Relaxed structures: amorphous Sn64Zr25Ga11 oxide

A learned potential made each cell by melting and quenching, and DFT then relaxed it at 0 K.

A cell of the glass, with its volume free (Ga4O66Sn22Zr8), relaxed in r2SCAN+rVV10:
100
Lattice="10.8979 0 0 0 10.8979 0 0 0 10.8979" pbc="T T T"
O 7.32 2.06 0.206
O 0.905 2.429 0.319
Sn 5.824 0.832 0.399
O 4.108 1.8 0.473
O 2.05 0.028 0.704
O 4.693 5.56 0.773
O 8.255 8.847 0.847
Sn 6.227 8.729 1.036
Ga 8.404 3.278 1.114
Sn 3.849 3.746 1.069
O 7.481 5.004 1.088
O 1.821 5.397 1.182
Sn 3.19 6.954 1.173
O 9.487 0.93 1.287
O 1.895 8.507 1.633
O 10.26 7.038 1.659
O 6.628 10.601 1.914
O 4.562 8.276 1.981
Sn 8.682 10.304 2.294
O 5.277 3.388 2.409
O 2.606 3.368 2.598
Sn 2.152 10.319 2.633
O 8.158 3.379 2.904
Zr 6.527 4.765 2.893
O 10.713 9.889 2.944
O 10.739 4.381 2.963
O 3.853 0.666 3.13
O 3.347 6.156 3.14
O 6.248 6.753 3.279
Sn 1.648 5.02 3.365
Sn 10.322 7.843 3.475
O 8.41 8.668 3.565
O 1.33 0.93 3.735
Ga 2.774 2.151 3.985
O 8.496 0.358 4.12
Zr 4.425 7.673 4.142
O 3.055 9.343 4.142
Zr 9.381 4.233 4.337
O 9.111 6.343 4.287
O 0.947 6.717 4.359
O 5.788 9.179 4.5
Zr 10.495 0.416 4.775
O 7.234 4.648 4.858
Zr 7.455 7.325 4.933
Sn 4.524 10.75 4.929
O 1.907 3.684 5.048
O 10.086 2.424 5.114
O 10.817 8.946 5.336
O 3.939 1.813 5.405
O 5.544 6.624 5.746
Ga 7.658 10.533 5.674
O 3.228 7.622 5.85
O 10.293 4.754 6.194
O 0.948 1.174 6.328
Sn 1.243 7.533 6.288
O 6.054 0.138 6.39
O 7.899 8.796 6.371
O 9.359 0.018 6.545
Sn 0.593 3.167 6.504
O 4.331 4.548 6.734
Zr 6.479 4.731 6.72
O 3.619 10.339 6.75
O 7.888 6.369 6.917
Ga 4.24 2.715 7.001
O 6.105 2.741 7.126
Sn 4.023 6.505 7.333
O 10.37 7.188 7.31
Sn 9.807 9.136 7.348
Sn 1.947 0.116 7.622
O 0.995 9.256 7.637
O 2.082 6.294 7.686
O 5.336 8.449 7.892
O 8.099 4.061 7.952
O 2.981 1.922 8.13
Zr 9.696 5.387 8.093
Sn 4.977 10.32 8.313
O 0.3 3.789 8.432
O 5.729 5.992 8.394
Sn 7.111 7.642 8.367
Zr 7.237 2.447 8.883
O 8.842 1.255 8.992
O 8.62 8.82 8.959
O 5.713 1.05 9.136
O 0.824 0.755 9.245
O 3.093 10.452 9.287
O 8.29 6.291 9.592
O 5.903 3.72 9.824
O 10.773 6.008 9.87
Sn 2.48 1.605 10.182
O 2.786 3.746 10.221
O 3.023 7.643 10.205
O 10.826 9.077 10.252
Sn 10.172 1.449 10.398
Sn 6.36 5.501 10.391
O 6.236 7.474 10.412
Sn 1.851 9.206 10.517
O 5.407 9.935 10.536
Sn 0.794 4.375 10.559
O 9.623 3.504 10.667
Sn 9.614 7.572 10.765

A cell of the glass, with its volume free (Ga4O68Sn22Zr9), relaxed in r2SCAN+rVV10:
103
Lattice="10.8633 0 0 0 10.8633 0 0 0 10.8633" pbc="T T T"
Sn 10.274 6.611 0.014
Sn 7.431 0.915 0.223
O 5.54 2.009 0.209
O 10.662 3.286 0.443
O 7 7.062 0.4
Zr 5.349 8.375 0.444
Sn 6.294 3.864 0.762
Sn 0.073 1.303 0.913
O 1.243 6.212 0.854
O 3.782 7.069 1.127
Sn 3.484 2.261 1.278
O 7.935 2.805 1.272
O 3.106 4.167 1.295
O 9.255 5.493 1.353
O 9.444 8.008 1.445
O 1.359 8.865 1.462
O 9.821 10.778 1.81
O 4.24 0.405 1.933
O 1.809 1.275 1.982
Ga 9.473 3.766 1.988
O 7.294 0.353 2.184
Sn 7.868 6.863 2.196
O 6.808 5.082 2.381
O 6.202 8.089 2.447
O 5.219 3.057 2.499
Zr 2.219 7.062 2.55
O 10.181 2.217 2.707
Sn 10.538 9.224 2.721
Sn 5.654 1.091 3.211
O 3.338 8.854 3.177
Sn 2.773 10.809 3.37
Sn 8.795 1.016 3.469
O 0.443 7.645 3.562
O 9.363 4.515 3.86
O 7.146 2.201 3.973
O 3.663 6.486 3.974
Zr 5.026 8.027 4.036
O 3.611 1.694 4.059
Sn 6.199 4.142 4.108
O 8.594 7.223 4.087
O 1.012 10.247 4.149
O 1.35 5.535 4.205
O 9.132 9.994 4.219
O 5.667 10.185 4.167
Sn 10.354 6.165 4.527
O 6.18 6.158 4.667
O 9.407 1.739 5.298
O 4.62 4.086 5.378
Ga 9.135 3.635 5.531
O 3.438 10.511 5.574
Zr 2.733 5.891 5.734
O 7.327 3.843 5.868
O 5.843 8.316 5.937
O 5.483 1.506 6.026
Sn 7.47 6.944 5.953
Zr 3.502 2.166 6.088
O 2.774 8.023 6.232
Zr 1.591 9.789 6.23
Sn 9.133 9.903 6.24
Sn 5.524 10.349 6.17
O 9.318 5.962 6.277
O 10.769 8.469 6.26
O 10.778 3.675 6.394
O 7.476 0.11 6.534
O 1.623 1.238 6.556
O 2.527 3.935 6.58
Ga 10.617 1.822 6.784
Ga 5.325 4.76 7.063
O 1.024 6.178 7.107
O 8.373 8.297 7.145
O 10.546 10.844 7.229
Sn 6.97 2.116 7.324
O 4.124 6.146 7.287
O 6.785 5.878 7.515
O 8.853 2.595 7.801
Sn 10.185 7.179 7.8
O 3.705 1.269 7.978
Sn 1.118 4.356 7.995
O 4.966 9.861 8.007
O 5.554 3.306 8.059
Zr 3.898 8.059 8.09
O 2.112 9.741 8.273
O 0.438 2.46 8.68
Zr 1.844 0.974 8.765
O 6.741 1.036 9.052
O 10.476 5.05 9.227
O 2.553 4.318 9.319
O 8.818 6.897 9.351
O 5.474 7.582 9.383
Sn 6.925 6.125 9.492
O 2.692 7.276 9.521
Zr 4.814 0.439 9.586
Sn 9.451 3.255 9.635
O 0.145 8.016 9.566
O 7.692 4.277 10.015
O 3.098 1.453 10.333
Sn 1.77 9.005 10.335
O 0.871 0.019 10.354
O 9.26 1.282 10.371
O 3.768 9.541 10.377
O 5.236 5.105 10.453
Sn 3.134 5.552 10.699
O 6.238 10.146 10.832

A cell of the glass, with its volume free (Ga4O68Sn22Zr9), relaxed in r2SCAN+rVV10:
103
Lattice="10.8811 0 0 0 10.8811 0 0 0 10.8811" pbc="T T T"
O 7.339 5.606 0.137
O 8.294 9.412 0.135
O 3.472 0.765 0.323
O 0.735 4.746 0.302
Zr 10.36 8.609 0.272
O 5.867 0.006 0.402
Zr 7.87 0.54 0.416
Sn 7.285 7.659 0.498
O 1.293 9.821 0.733
O 6.496 2.556 0.783
Sn 10.594 3.147 0.82
Sn 1.954 6.166 0.914
Sn 4.35 9.669 0.851
O 3.38 7.907 1.055
O 9.639 1.248 1.261
O 1.302 1.885 1.42
Sn 7.42 4.144 1.579
O 0.68 7.517 1.645
O 8.832 7.267 1.687
O 5.907 8.45 1.762
O 3.976 3.257 2.022
Sn 3.084 1.564 2.309
O 9.425 4.03 2.258
O 10.13 9.355 2.252
O 5.985 5.398 2.469
O 3.279 10.347 2.517
O 7.53 0.584 2.643
Zr 1.373 9.212 2.731
O 2.234 5.541 2.839
Sn 9.481 0.223 3.074
Ga 5.844 7.252 3.186
Zr 4.137 4.693 3.355
O 4.912 1.006 3.508
O 7.39 3.299 3.492
O 0.577 0.133 3.584
Sn 9.337 7.754 3.627
O 9.973 5.823 4.1
O 4.398 6.605 4.123
O 7.372 7.426 4.149
Sn 6.669 1.611 4.233
O 2.44 1.741 4.267
Zr 9.246 3.907 4.302
O 0.453 7.924 4.289
O 8.769 9.678 4.314
O 9.481 1.748 4.448
O 2.521 9.224 4.519
Sn 4.108 10.415 4.583
Zr 1.137 5.605 4.732
O 5.291 8.838 4.674
O 5.197 3.335 4.859
O 0.279 3.65 4.945
O 2.858 4.434 4.991
Zr 0.526 1.482 5.231
O 6.534 0.029 5.618
Sn 7.359 9.005 5.619
Sn 3.457 2.696 5.833
O 8.186 4.688 5.907
O 2.328 6.823 5.933
Zr 4.337 7.361 6.024
O 8.992 7.871 5.966
Sn 1.306 8.6 6.057
O 3.837 0.66 6.243
O 0.552 10.489 6.172
O 7.146 2.307 6.275
O 5.858 6.054 6.455
Sn 6.299 4.12 6.599
O 10.877 6.071 6.638
Ga 8.999 6.2 6.6
O 1.739 2.363 6.788
O 3.224 8.95 6.955
O 6.006 8.552 7.11
O 10.23 1.622 7.286
O 4.375 3.721 7.303
O 8.466 10.204 7.375
Sn 7.102 0.758 7.548
O 0.356 8.488 7.825
Sn 10.424 10.48 7.917
Sn 0.453 3.103 8.144
Sn 3.617 10.497 8.08
O 7.965 6.359 8.206
Ga 6.232 7.067 8.203
O 4.223 6.558 8.295
O 1.704 4.74 8.365
O 5.251 0.703 8.455
O 10.001 4.578 8.482
O 6.612 3.926 8.616
Sn 0.422 6.444 8.617
O 1.853 0.273 8.669
Sn 3.625 4.659 8.953
Sn 8.242 4.749 9.424
O 7.47 1.266 9.46
O 3.878 9.339 9.738
O 3.72 2.914 9.809
O 0.404 2.273 9.933
O 9.915 7.062 9.944
O 1.766 7.199 9.912
O 5.919 7.649 9.942
O 10.434 10.448 9.895
Ga 3.761 7.453 9.98
Zr 5.256 1.821 10.286
Sn 1.375 0.62 10.589
O 3.684 5.623 10.738
O 8.786 3.43 10.794

A cell of the glass, with its volume free (Ga4O66Sn22Zr8), relaxed in r2SCAN+rVV10:
100
Lattice="10.8465 0 0 0 10.8465 0 0 0 10.8465" pbc="T T T"
Ga 2.94 9.015 0.03
O 10.172 6.27 0.114
O 7.28 0.254 0.443
Zr 10.277 8.298 0.63
O 4.652 9.953 0.613
Sn 0.748 0.801 0.757
O 4.29 2.347 0.8
Zr 10.116 4.217 0.765
O 0.697 2.801 0.887
O 8.887 2.34 1.126
O 6.001 4.792 1.078
O 5.77 7.613 1.313
O 8.373 8.321 1.346
O 2.873 4.185 1.422
O 10.249 10.249 1.387
Zr 2.116 6.271 1.484
Sn 7.387 6.383 1.67
O 2.968 8.439 1.843
O 8.536 4.783 2.062
O 0.668 5.01 2.12
Zr 8.22 10.294 2.161
O 1.68 1.119 2.447
Zr 4.683 3.983 2.44
O 0.513 7.646 2.375
Sn 4.807 8.967 2.463
O 3.705 6.024 2.706
O 6.123 2.539 2.948
Sn 8.115 2.913 2.89
Zr 1.442 3.066 2.891
O 6.312 10.156 2.947
O 10.132 3.034 3.34
O 7.596 6.958 3.538
O 8.074 0.942 3.55
O 3.355 3.044 3.78
O 9.508 9.46 3.881
Sn 0.593 8.655 4.034
O 5.393 4.973 4.262
O 4.771 8.142 4.293
Zr 5.94 1.038 4.511
O 1.667 10.206 4.585
O 4.3 10.8 4.642
Sn 3.888 6.342 4.684
O 2.172 5.155 4.89
O 7.892 3.404 4.955
O 2.314 7.729 5.045
O 1.156 2.593 5.084
Sn 8.743 6.782 5.07
Sn 9.921 3.105 5.358
O 9.996 5.121 5.354
O 10.621 7.467 5.405
O 9.986 1.114 5.45
Sn 8.78 10.355 5.552
Sn 3.482 9.31 5.651
O 5.221 2.652 5.818
Zr 3.148 3.362 5.803
O 6.976 0.146 5.894
Sn 1.071 0.631 5.996
Sn 6.331 4.312 6.025
O 8.05 8.484 6.057
O 7.163 6.172 6.178
Sn 0.856 5.903 6.267
O 4.271 5.221 6.588
O 2.854 1.602 6.708
O 10.398 9.89 6.723
O 4.538 8.03 6.833
O 1.714 4.202 7.235
Sn 6.492 7.874 7.158
O 2.38 10.01 7.186
O 9.977 3.163 7.38
O 1.926 6.819 7.823
O 7.256 4.225 7.875
O 10.158 6.096 7.854
O 0.735 1.077 7.973
Ga 9.137 4.533 8.292
O 8.37 0.695 8.416
Ga 0.815 3.022 8.391
Sn 2.808 0.641 8.545
Sn 3.767 6.158 8.48
O 5.776 6.493 8.576
Sn 10.068 10.555 8.578
O 6.896 8.964 8.787
O 4.659 0.389 9.03
O 2.309 2.429 9.443
O 4.52 4.408 9.38
Sn 0.661 6.307 9.396
O 0.107 4.275 9.583
O 10.183 8.887 9.573
O 3.987 7.851 9.806
Sn 6.502 4.519 9.853
O 6.443 2.447 10.005
O 8.544 3.934 9.997
O 10.28 1.064 10.113
Sn 8.303 1.72 10.131
O 2.416 5.513 10.199
Sn 5.992 7.919 10.168
O 2.005 10.571 10.328
Ga 3.236 3.587 10.535
O 7.375 6.381 10.46
Sn 5.352 0.905 10.805
O 1.434 7.755 10.752

A cell of the glass, with its volume free (Ga4O68Sn22Zr9), relaxed in r2SCAN+rVV10:
103
Lattice="10.9775 0 0 0 10.9775 0 0 0 10.9775" pbc="T T T"
O 9.484 9.206 0.054
Sn 3.409 0.209 0.217
O 4.499 3.86 0.247
O 10.186 2.013 0.373
Sn 7.397 8.39 0.419
O 5.406 0.404 0.48
O 3.341 9.175 0.569
Zr 9.262 0.206 0.933
O 1.573 3.984 0.946
O 3.257 6.567 0.922
O 8.746 6.911 0.985
Sn 10.518 3.792 1.319
O 8.501 4.21 1.29
Sn 10.555 7.736 1.368
O 7.567 9.977 1.59
Ga 4.275 2.826 1.724
O 6.131 7.419 1.769
O 3.239 1.277 1.878
O 1.075 8.874 2.006
O 0.075 5.781 2.068
Sn 4.151 8.041 2.152
O 8.109 1.329 2.267
O 5.978 2.429 2.29
Sn 2.133 5.424 2.313
O 10.536 0.087 2.382
Sn 6.252 0.364 2.407
O 3.529 4.102 2.909
O 4.837 9.813 2.877
Zr 7.743 3.334 2.956
O 10.138 2.96 3.161
O 2.685 7.126 3.243
O 9.81 8.011 3.237
Sn 6.78 6.583 3.606
O 6.127 4.632 3.714
O 8.481 5.514 3.722
Sn 0.291 9.504 3.714
Ga 10.487 1.227 3.946
O 4.958 7.373 4.076
O 1.267 0.305 4.158
O 1.248 5.196 4.264
O 4.736 1.729 4.352
Zr 10.273 6.26 4.38
O 6.533 10.901 4.419
Sn 4.478 3.749 4.674
O 7.288 8.271 4.667
O 9.769 10.5 4.732
Zr 3.056 0.667 4.949
O 7.871 2.46 4.893
O 0.794 7.927 4.926
Sn 5.447 9.189 4.88
O 2.626 2.751 5.241
Sn 2.366 6.726 5.177
O 3.483 9.658 5.226
O 3.899 5.399 5.62
O 10.673 1.925 5.778
O 10.25 4.539 5.824
O 9.543 7.251 5.922
Sn 6.355 1.326 5.977
Zr 8.597 9.398 6.01
Sn 1.074 3.619 6.083
O 5.524 3.242 6.327
Sn 8.914 3.199 6.458
O 4.411 0.697 6.71
O 7.412 10.757 6.761
O 1.956 0.009 6.879
O 1.626 5.353 6.875
O 3.034 7.499 6.851
O 5.265 8.975 6.924
O 7.933 4.844 7.251
Ga 8.764 6.486 7.373
O 7.697 8.023 7.437
O 10.152 9.842 7.363
O 7.467 2.303 7.545
Zr 3.274 9.446 7.494
Sn 0.208 0.748 7.635
O 1.573 2.403 7.75
Sn 3.471 5.667 7.666
O 9.974 2.401 8.098
O 5.448 5.81 8.066
Zr 6.121 3.774 8.245
Sn 3.473 1.631 8.255
O 3.848 3.723 8.407
Zr 6.017 7.849 8.49
O 1.627 8.772 8.757
O 5.453 1.814 8.981
O 9.551 6.859 9.011
O 4.077 8.032 9.093
Zr 10.642 8.946 9.192
O 3.638 10.742 9.187
O 2.517 5.733 9.475
O 10.968 10.942 9.508
Ga 6.329 0.381 9.814
Sn 9.039 2.623 9.804
O 7.536 3.98 9.771
O 6.572 9.462 9.808
O 2.636 1.903 10.138
O 6.975 6.86 10.097
O 8.043 0.946 10.225
Sn 2.813 3.917 10.288
O 10.17 4.38 10.293
Sn 2.534 7.667 10.303
Sn 8.584 5.635 10.414
O 0.569 7.524 10.644

A cell of the glass, with its volume free (Ga4O66Sn22Zr8), relaxed in r2SCAN+rVV10:
100
Lattice="10.8494 0 0 0 10.8494 0 0 0 10.8494" pbc="T T T"
O 2.6 1.337 0.013
O 1.57 3.751 0.005
O 0.51 7.683 0.197
Zr 5.509 0.315 0.32
Sn 7.689 8.618 0.277
Sn 9.169 1.154 0.44
Sn 5.554 5.224 0.356
Sn 2.775 8.193 0.553
O 4.14 3.821 0.944
O 10.295 2.921 1.126
O 3.672 6.382 1.102
O 4.394 9.304 1.187
O 0.058 0.235 1.275
Zr 1.269 1.863 1.5
Sn 10.28 6.543 1.486
O 6.946 10.057 1.643
O 8.741 7.833 1.779
O 6.418 4.409 1.921
Sn 2.761 4.789 1.984
O 5.11 0.968 2.24
O 8.306 1.743 2.229
O 0.911 5.448 2.278
O 1.991 8.483 2.397
O 9 5.238 2.509
O 6.225 7.176 2.579
O 2.503 2.891 2.725
O 2.012 0.454 2.89
Sn 9.449 3.36 2.975
Zr 5.284 8.868 2.992
Sn 0.657 9.839 2.96
Sn 7.709 0.224 3.363
Sn 7.056 5.503 3.385
O 10.627 7.491 3.449
O 9.532 10.019 3.444
O 10.704 1.861 3.493
Zr 3.746 1.328 3.627
O 2.869 5.311 3.921
Sn 8.744 8.172 3.947
O 7.043 9.301 4.108
O 4.091 10.242 4.344
Zr 0.937 6.08 4.421
O 8.067 3.773 4.48
O 4.403 7.757 4.455
O 10.732 4.237 4.562
O 8.189 6.435 4.761
O 4.69 2.569 4.908
O 5.811 4.984 4.928
O 7.291 1.161 4.992
O 1.186 9.472 5.009
Sn 0.482 2.273 5.309
Sn 4.151 5.979 5.341
O 2.384 1.931 5.52
Zr 3.084 8.966 5.578
Sn 6.536 2.868 5.652
O 2.247 7.025 5.687
O 9.277 8.632 5.838
O 10.613 0.545 6.166
Zr 9.05 4.848 6.205
O 10.669 6.166 6.161
Ga 10.767 9.546 6.46
Ga 3.645 2.788 6.647
O 10.17 2.992 6.766
O 3.463 4.684 6.761
O 7.556 3.86 7.134
O 4.424 7.262 7.084
O 6.386 9.137 7.19
O 5.378 2.478 7.326
O 3.207 9.864 7.403
O 7.969 6.454 7.463
Sn 8.154 8.468 7.5
O 7.762 1.277 7.794
Sn 9.71 1.244 7.854
Ga 0.324 6.414 7.892
O 0.49 8.286 7.912
O 9.423 9.947 8.009
O 2.74 2.241 8.289
O 9.921 5.013 8.413
Sn 3.44 6.084 8.355
Zr 4.922 9.021 8.496
O 0.499 0.29 8.809
Sn 6.726 2.536 8.888
O 1.629 5.667 8.859
Sn 2.472 0.29 9.022
O 4.446 4.788 9.445
Sn 8.254 5.801 9.385
O 8.873 7.831 9.495
O 4.342 10.687 9.487
O 9.787 2.314 9.63
O 3.785 7.665 9.617
Sn 10.746 9.211 9.688
O 7.069 4.251 9.899
O 6.33 9.451 9.989
O 5.143 2.152 10.094
Sn 3.372 3.088 10.051
Ga 10.657 3.943 10.157
O 1.871 9.572 10.205
O 7.316 1.277 10.565
O 6.776 6.739 10.561
O 9.172 10.032 10.705
O 9.658 5.369 10.827
